Relaxed structures from a DFT study of a free-standing 0.68 nm thick (110) film of WSi2 (I4/mmm); 3 atomic layers

They can include metastable forms, forms that only their symmetry keeps from distorting, and reference structures, such as a clean host or a free molecule. Many lattices were held, and may come from another functional.

A film (6 Si and 3 W atoms), relaxed in PBEsol:
9
Lattice="4.5148 0 0 2.227 3.9273 0 0 0 19.5" pbc="T T F"
Si 2.275 1.325 7.441
Si 4.467 2.602 7.441
W 0 0 7.609
Si 1.118 0.651 9.75
W 3.371 1.964 9.75
Si 5.624 3.276 9.75
W 0 0 11.891
Si 2.275 1.325 12.059
Si 4.467 2.602 12.059

A film (6 Si and 3 W atoms), relaxed in r2SCAN:
9
Lattice="4.5148 0 0 2.227 3.9273 0 0 0 19.5" pbc="T T F"
Si 2.277 1.327 7.437
Si 4.464 2.601 7.437
W 0 0 7.6
Si 1.114 0.649 9.75
W 3.371 1.964 9.75
Si 5.628 3.279 9.75
W 0 0 11.9
Si 2.277 1.327 12.063
Si 4.464 2.601 12.063
